Relaxed structures: P63mc AlN(0001)A on 6H SiC(0001)B

4 cells of AlN(0001)A on 4 of SiC(0001)B, with [2-1-10] along [11-20]; the film is strained by −0.9% and −0.9% in the plane and +0.5% along its normal. The learned potential PET-MAD placed the film on the substrate, for up to three pairs of terminations. DFT then relaxed up to 6 Å on each side of the interface, with the rest of the substrate held and the rest of the film rigid, and the same atoms of each slab alone.

The interface (36 Al, 36 C, 36 N and 36 Si atoms), relaxed in r2SCAN+rVV10:
144
Lattice="6.1485 0 0 -3.0743 5.3248 0 0 0 57.6" pbc="T T F"
Si 0.003 1.832 6.887
Si -1.491 4.412 6.886
Si 1.49 4.412 6.888
C -0.001 0.001 7.109
C -1.518 2.674 7.14
C 1.524 2.672 7.138
C -0.001 5.307 7.138
Si 3.074 0.032 9.001
Si 1.565 2.648 9
Si 4.585 2.648 9.002
Si 0 0.001 9.112
C 0 1.78 9.647
C -1.533 4.436 9.647
C 1.532 4.436 9.647
C 3.074 1.776 9.666
Si 0 1.775 11.548
Si 3.074 1.775 11.548
Si -1.537 4.437 11.548
Si 1.537 4.437 11.548
C 1.537 0.887 12.174
C 4.611 0.887 12.174
C 0 3.55 12.174
C 3.074 3.55 12.174
Si 1.537 0.887 14.06
Si 4.611 0.887 14.06
Si 0 3.55 14.06
Si 3.074 3.55 14.06
C 0 0 14.684
C 3.074 0 14.684
C -1.537 2.662 14.684
C 1.537 2.662 14.684
Si 0 0 16.575
Si 3.074 0 16.575
Si -1.537 2.662 16.575
Si 1.537 2.662 16.575
C 1.537 0.887 17.206
C 4.611 0.887 17.206
C 0 3.55 17.206
C 3.074 3.55 17.206
Si 1.537 0.887 19.091
Si 4.611 0.887 19.091
Si 0 3.55 19.091
Si 3.074 3.55 19.091
C 0 1.775 19.717
C 3.074 1.775 19.717
C -1.537 4.437 19.717
C 1.537 4.437 19.717
Si 0 1.775 21.602
Si 3.074 1.775 21.602
Si -1.537 4.437 21.602
Si 1.537 4.437 21.602
C 0 0 22.227
C 3.074 0 22.227
C -1.537 2.662 22.227
C 1.537 2.662 22.227
Si 0 0 24.135
Si 3.074 0.001 24.123
Si 1.538 2.661 24.123
Si 4.61 2.661 24.123
C 3.074 1.774 24.735
C 0 1.784 24.751
C -1.529 4.432 24.75
C 1.529 4.432 24.751
Si 0 1.763 26.649
Si 3.074 1.774 26.632
Si -1.547 4.442 26.648
Si 1.547 4.442 26.649
C 1.54 0.888 27.232
C 4.609 0.888 27.233
C 3.075 3.545 27.233
C 0 3.549 27.328
Al 1.515 0.873 29.186
Al 4.635 0.873 29.186
Si 0.001 3.548 29.2
Al 3.074 3.575 29.186
N -1.462 2.704 29.839
N 1.462 2.704 29.839
N 0 5.237 29.839
N -3.074 5.323 29.872
Al -1.524 2.667 31.75
Al 1.525 2.667 31.75
Al 0 5.309 31.75
Al 3.075 5.323 31.736
N 1.542 0.888 32.339
N 4.607 0.888 32.339
N 3.075 3.542 32.339
N 0 3.548 32.37
Al 1.539 0.886 34.239
Al 4.611 0.886 34.239
Al 3.075 3.546 34.239
Al 0 3.548 34.254
N 1.538 2.66 34.845
N 4.612 2.66 34.845
N 0 5.323 34.845
N 3.075 5.323 34.845
Al 1.538 2.66 36.74
Al 4.612 2.66 36.74
Al 0 5.323 36.74
Al 3.075 5.323 36.74
N 1.538 0.885 37.343
N 4.612 0.885 37.343
N 0 3.548 37.343
N 3.075 3.548 37.343
Al 1.538 0.885 39.238
Al 4.612 0.885 39.238
Al 0 3.548 39.238
Al 3.075 3.548 39.238
N 1.538 2.66 39.842
N 4.612 2.66 39.842
N 0 5.323 39.842
N 3.075 5.323 39.842
Al 1.538 2.66 41.737
Al 4.612 2.66 41.737
Al 0 5.323 41.737
Al 3.075 5.323 41.737
N 1.538 0.885 42.341
N 4.612 0.885 42.341
N 0 3.548 42.341
N 3.075 3.548 42.341
Al 1.538 0.885 44.236
Al 4.612 0.885 44.236
Al 0 3.548 44.236
Al 3.075 3.548 44.236
N 1.538 2.66 44.839
N 4.612 2.66 44.839
N 0 5.323 44.839
N 3.075 5.323 44.839
Al -1.524 2.668 46.732
Al 1.524 2.666 46.733
Al 0 5.306 46.732
Al 3.075 5.322 46.712
N 1.546 0.888 47.281
N 4.603 0.89 47.281
N 3.074 3.538 47.282
N 0 3.546 47.485
Al 1.454 0.835 49.144
Al 4.696 0.836 49.142
Al 3.075 3.643 49.144
Al 0 3.545 49.51
N 3.074 5.322 49.678
N 3.076 0.115 49.912
N 1.643 2.598 49.912
N 4.506 2.599 49.912
Al 3.076 1.77 50.761

The strained slab of P63mc AlN(0001)A alone (36 Al and 36 N atoms), relaxed in r2SCAN+rVV10:
72
Lattice="6.1485 0 0 -3.0743 5.3248 0 0 0 34.56" pbc="T T F"
Al 1.574 0.908 6.703
Al 4.575 0.905 6.701
Al 3.073 3.503 6.703
N 3.074 5.321 6.933
N 3.074 0.016 6.957
N 4.595 2.65 6.956
N 1.551 2.652 6.957
Al -1.498 2.681 8.808
Al 1.498 2.682 8.807
Al 0 5.277 8.808
Al 3.074 5.321 8.922
N 1.538 0.885 9.439
N 4.61 0.885 9.44
N 3.074 3.545 9.44
N 0 3.546 9.495
Al 1.542 0.886 11.34
Al 4.608 0.886 11.341
Al 3.075 3.541 11.341
Al 0 3.546 11.355
N 1.538 2.659 11.955
N 4.612 2.659 11.955
N 0.001 5.321 11.955
N 3.075 5.321 11.955
Al 1.538 2.659 13.85
Al 4.612 2.659 13.85
Al 0.001 5.321 13.85
Al 3.075 5.321 13.85
N 1.538 0.884 14.453
N 4.612 0.884 14.453
N 0.001 3.546 14.453
N 3.075 3.546 14.453
Al 1.538 0.884 16.348
Al 4.612 0.884 16.348
Al 0.001 3.546 16.348
Al 3.075 3.546 16.348
N 1.538 2.659 16.952
N 4.612 2.659 16.952
N 0.001 5.321 16.952
N 3.075 5.321 16.952
Al 1.538 2.659 18.847
Al 4.612 2.659 18.847
Al 0.001 5.321 18.847
Al 3.075 5.321 18.847
N 1.538 0.884 19.45
N 4.612 0.884 19.45
N 0.001 3.546 19.45
N 3.075 3.546 19.45
Al 1.538 0.884 21.345
Al 4.612 0.884 21.345
Al 0.001 3.546 21.345
Al 3.075 3.546 21.345
N 1.538 2.659 21.949
N 4.612 2.659 21.949
N 0.001 5.321 21.949
N 3.075 5.321 21.949
Al -1.524 2.666 23.841
Al 1.524 2.665 23.843
Al 0 5.304 23.842
Al 3.075 5.32 23.822
N 1.546 0.887 24.391
N 4.603 0.888 24.39
N 3.075 3.536 24.391
N 0 3.544 24.594
Al 1.454 0.833 26.253
Al 4.696 0.834 26.252
Al 3.075 3.642 26.253
Al 0 3.543 26.62
N 3.074 5.321 26.788
N 3.076 0.113 27.022
N 1.643 2.596 27.021
N 4.506 2.597 27.021
Al 3.076 1.768 27.871

The interface (36 Al, 36 C, 36 N and 36 Si atoms), relaxed in r2SCAN+rVV10:
144
Lattice="6.1485 0 0 -3.0743 5.3248 0 0 0 57.6" pbc="T T F"
Si 1.538 0.93 6.866
Si 0.037 3.525 6.866
Si 3.036 3.524 6.866
C 3.053 1.784 7.148
C -1.538 4.434 7.113
C 0.026 1.786 7.152
C 1.537 4.404 7.151
Si -0.006 1.771 9.034
Si 3.081 1.769 9.032
Si 1.538 4.443 9.032
Si -1.538 4.436 9.124
C 3.078 0 9.666
C 6.144 0.002 9.667
C 1.538 2.662 9.685
C 4.61 2.658 9.666
Si 0 0 11.571
Si 3.074 0 11.571
Si -1.537 2.662 11.571
Si 1.537 2.662 11.571
C 0 1.775 12.202
C 3.074 1.775 12.202
C -1.537 4.437 12.202
C 1.537 4.437 12.202
Si 0 1.775 14.087
Si 3.074 1.775 14.087
Si -1.537 4.437 14.087
Si 1.537 4.437 14.087
C 1.537 0.887 14.713
C 4.611 0.887 14.713
C 0 3.55 14.713
C 3.074 3.55 14.713
Si 1.537 0.887 16.599
Si 4.611 0.887 16.599
Si 0 3.55 16.599
Si 3.074 3.55 16.599
C 0 0 17.223
C 3.074 0 17.223
C -1.537 2.662 17.223
C 1.537 2.662 17.223
Si 0 0 19.114
Si 3.074 0 19.114
Si -1.537 2.662 19.114
Si 1.537 2.662 19.114
C 1.537 0.887 19.745
C 4.611 0.887 19.745
C 0 3.55 19.745
C 3.074 3.55 19.745
Si 1.537 0.887 21.63
Si 4.611 0.887 21.63
Si 0 3.55 21.63
Si 3.074 3.55 21.63
C 0 1.775 22.256
C 3.074 1.775 22.256
C -1.537 4.437 22.256
C 1.537 4.437 22.256
Si 0 1.775 24.145
Si 3.074 1.772 24.153
Si -1.535 4.438 24.153
Si 1.535 4.438 24.153
C 0 0.007 24.767
C 3.074 0 24.755
C -1.531 2.658 24.767
C 1.53 2.658 24.767
Si 1.546 2.667 26.67
Si 4.601 2.667 26.67
Si 0 5.324 26.656
Si 3.074 5.313 26.67
C 3.074 1.771 27.26
C -1.535 4.438 27.26
C 1.534 4.438 27.26
C -0.001 1.774 27.353
Si 0 1.774 29.224
Al 3.074 1.8 29.212
Al -1.56 4.423 29.212
Al 1.56 4.423 29.212
N 1.462 0.93 29.865
N 4.686 0.93 29.864
N 0 3.462 29.865
N 3.074 3.549 29.898
Al 1.525 0.893 31.776
Al 4.623 0.893 31.775
Al 0 3.534 31.776
Al 3.074 3.549 31.762
N 0 1.774 32.396
N 3.074 1.768 32.365
N -1.532 4.439 32.365
N 1.532 4.439 32.365
Al 0 1.774 34.28
Al 3.074 1.772 34.265
Al -1.536 4.437 34.265
Al 1.536 4.437 34.265
N 1.537 0.886 34.871
N 4.611 0.886 34.871
N 0 3.548 34.871
N 3.074 3.548 34.871
Al 1.537 0.886 36.766
Al 4.611 0.886 36.766
Al 0 3.549 36.766
Al 3.074 3.549 36.766
N 0 1.774 37.37
N 3.074 1.774 37.37
N -1.537 4.436 37.37
N 1.537 4.436 37.37
Al 0 1.774 39.265
Al 3.074 1.774 39.265
Al -1.537 4.436 39.265
Al 1.537 4.436 39.265
N 1.537 0.886 39.868
N 4.611 0.886 39.868
N 0 3.548 39.868
N 3.074 3.548 39.868
Al 1.537 0.886 41.763
Al 4.611 0.886 41.763
Al 0 3.549 41.763
Al 3.074 3.549 41.763
N 0 1.774 42.367
N 3.074 1.774 42.367
N -1.537 4.436 42.367
N 1.537 4.436 42.367
Al 0 1.774 44.262
Al 3.074 1.774 44.262
Al -1.537 4.436 44.262
Al 1.537 4.436 44.262
N 1.537 0.886 44.865
N 4.611 0.886 44.865
N 0 3.548 44.865
N 3.074 3.548 44.865
Al 3.074 3.548 46.738
Al 1.523 0.892 46.759
Al 4.624 0.893 46.758
Al -0.001 3.531 46.759
N 3.074 1.763 47.308
N -1.529 4.439 47.308
N 1.528 4.44 47.307
N -0.001 1.772 47.511
Al 3.074 1.869 49.17
Al -1.621 4.385 49.17
Al 1.621 4.386 49.168
Al -0.001 1.771 49.536
N 3.073 3.548 49.704
N 1.642 0.823 49.938
N 4.505 0.824 49.938
N 0.001 3.666 49.939
Al 0.001 5.321 50.788

The interface (36 Al, 36 C, 36 N and 36 Si atoms), relaxed in r2SCAN+rVV10:
144
Lattice="6.1485 0 0 -3.0743 5.3248 0 0 0 57.6" pbc="T T F"
C -1.537 4.437 6.786
Si 4.612 0.888 7.425
Si 1.535 0.819 7.674
Si -0.059 3.586 7.677
Si 3.133 3.585 7.675
C -0.014 1.767 8.134
C 3.088 1.767 8.13
C 1.537 4.454 8.134
C -1.537 4.438 8.491
Si -0.007 1.772 10.106
Si 3.079 1.77 10.104
Si 1.537 4.445 10.105
Si -1.538 4.436 10.273
C 1.536 2.662 10.708
C 3.091 0.009 10.757
C 6.13 0.011 10.757
C 4.609 2.641 10.758
Si 0 0 12.651
Si 3.074 0 12.651
Si -1.537 2.662 12.651
Si 1.537 2.662 12.651
C 0 1.775 13.282
C 3.074 1.775 13.282
C -1.537 4.437 13.282
C 1.537 4.437 13.282
Si 0 1.775 15.167
Si 3.074 1.775 15.167
Si -1.537 4.437 15.167
Si 1.537 4.437 15.167
C 1.537 0.887 15.793
C 4.611 0.887 15.793
C 0 3.55 15.793
C 3.074 3.55 15.793
Si 1.537 0.887 17.679
Si 4.611 0.887 17.679
Si 0 3.55 17.679
Si 3.074 3.55 17.679
C 0 0 18.303
C 3.074 0 18.303
C -1.537 2.662 18.303
C 1.537 2.662 18.303
Si 0 0 20.194
Si 3.074 0 20.194
Si -1.537 2.662 20.194
Si 1.537 2.662 20.194
C 1.537 0.887 20.825
C 4.611 0.887 20.825
C 0 3.55 20.825
C 3.074 3.55 20.825
Si 1.537 0.887 22.71
Si 4.611 0.887 22.71
Si 0 3.55 22.71
Si 3.074 3.55 22.71
C 0.002 1.774 23.327
C 3.072 1.774 23.327
C -1.537 4.439 23.327
C 1.537 4.437 23.321
Si -0.005 1.777 25.225
Si 3.079 1.777 25.224
Si -1.537 4.431 25.224
Si 1.537 4.437 25.211
C 1.537 2.673 25.84
C 4.611 2.662 25.826
C 0.009 5.319 25.839
C 3.065 5.319 25.839
Si 0.021 0.012 27.733
Si 3.052 0.012 27.733
Si 1.537 2.637 27.734
Si 4.611 2.662 27.735
C -0.005 1.776 28.338
C 3.078 1.776 28.338
C -1.538 4.432 28.338
N 1.537 4.436 28.322
Al 0.004 1.771 30.347
Al 3.069 1.771 30.347
Al -1.538 4.442 30.347
Al 1.536 4.436 30.354
N 4.611 0.878 30.948
N 0.006 3.553 30.948
N 3.067 3.553 30.948
N 1.537 0.886 30.971
Al 4.611 0.884 32.847
Al 0.001 3.549 32.847
Al 3.072 3.549 32.847
Al 1.537 0.886 32.852
N -0.003 1.774 33.453
N 3.076 1.774 33.453
N -1.538 4.433 33.453
N 1.537 4.436 33.454
Al 0 1.773 35.348
Al 3.074 1.773 35.348
Al -1.538 4.435 35.348
Al 1.537 4.435 35.348
N 1.537 0.886 35.952
N 4.611 0.886 35.952
N -0.001 3.548 35.952
N 3.074 3.548 35.952
Al 1.537 0.886 37.847
Al 4.611 0.886 37.847
Al 0 3.548 37.847
Al 3.074 3.548 37.847
N 0 1.773 38.45
N 3.074 1.773 38.45
N -1.538 4.436 38.45
N 1.537 4.436 38.45
Al 0 1.773 40.345
Al 3.074 1.773 40.345
Al -1.538 4.435 40.345
Al 1.537 4.435 40.345
N 1.537 0.886 40.949
N 4.611 0.886 40.949
N -0.001 3.548 40.949
N 3.074 3.548 40.949
Al 1.537 0.886 42.843
Al 4.611 0.886 42.843
Al 0 3.548 42.843
Al 3.074 3.548 42.843
N 0 1.773 43.447
N 3.074 1.773 43.447
N -1.538 4.436 43.447
N 1.537 4.436 43.447
Al 0 1.773 45.342
Al 3.074 1.773 45.342
Al -1.538 4.435 45.342
Al 1.537 4.435 45.342
N 1.537 0.886 45.946
N 4.611 0.886 45.946
N -0.001 3.548 45.946
N 3.074 3.548 45.946
Al 1.536 0.858 47.841
Al 4.609 0.883 47.816
Al -0.025 3.561 47.841
Al 3.096 3.561 47.841
N -0.022 1.76 48.427
N 3.094 1.761 48.43
N -1.538 4.435 48.402
N 1.536 4.457 48.43
Al 0.205 1.889 50.284
Al 2.866 1.893 50.286
Al 1.533 4.195 50.285
Al -1.538 4.435 50.372
N 1.536 0.857 50.832
N -0.027 3.558 50.834
N 3.095 3.562 50.836

The strained slab of P63mc AlN(0001)A alone (36 Al and 36 N atoms), relaxed in r2SCAN+rVV10:
72
Lattice="6.1485 0 0 -3.0743 5.3248 0 0 0 35.84" pbc="T T F"
N -0.001 5.323 7.051
Al 3.073 1.562 8.13
Al -1.355 4.541 8.129
Al 1.354 4.54 8.13
N 3.074 3.548 8.507
Al -0.001 1.773 8.8
N 1.521 0.894 9
N 4.626 0.894 9
N -0.001 3.53 9
Al 3.073 3.548 10.623
Al 1.559 0.872 10.858
Al 4.588 0.872 10.858
Al -0.001 3.574 10.858
N -0.001 1.773 11.413
N 3.074 1.804 11.401
N -1.565 4.419 11.401
N 1.564 4.419 11.401
Al -0.001 1.773 13.3
Al 3.074 1.773 13.3
Al -1.538 4.435 13.3
Al 1.537 4.435 13.3
N 1.537 0.885 13.903
N 4.611 0.885 13.903
N -0.001 3.548 13.903
N 3.074 3.548 13.903
Al 1.537 0.885 15.799
Al 4.611 0.885 15.799
Al -0.001 3.548 15.799
Al 3.074 3.548 15.799
N -0.001 1.773 16.402
N 3.074 1.773 16.402
N -1.538 4.435 16.402
N 1.537 4.435 16.402
Al -0.001 1.773 18.297
Al 3.074 1.773 18.297
Al -1.538 4.435 18.297
Al 1.537 4.435 18.297
N 1.537 0.885 18.901
N 4.611 0.885 18.901
N -0.001 3.548 18.901
N 3.074 3.548 18.901
Al 1.537 0.885 20.796
Al 4.611 0.885 20.796
Al -0.001 3.548 20.796
Al 3.074 3.548 20.796
N -0.001 1.773 21.399
N 3.074 1.773 21.399
N -1.538 4.435 21.399
N 1.537 4.435 21.399
Al -0.001 1.773 23.294
Al 3.074 1.773 23.294
Al -1.538 4.435 23.294
Al 1.537 4.435 23.294
N 1.537 0.885 23.898
N 4.611 0.885 23.898
N -0.001 3.548 23.898
N 3.074 3.548 23.898
Al 1.536 0.858 25.793
Al 4.609 0.883 25.768
Al -0.025 3.56 25.793
Al 3.096 3.56 25.793
N -0.022 1.759 26.379
N 3.094 1.76 26.382
N -1.538 4.435 26.354
N 1.536 4.457 26.382
Al 0.204 1.889 28.236
Al 2.866 1.892 28.238
Al 1.533 4.195 28.238
Al -1.538 4.434 28.324
N 1.536 0.856 28.784
N -0.027 3.557 28.786
N 3.095 3.562 28.788
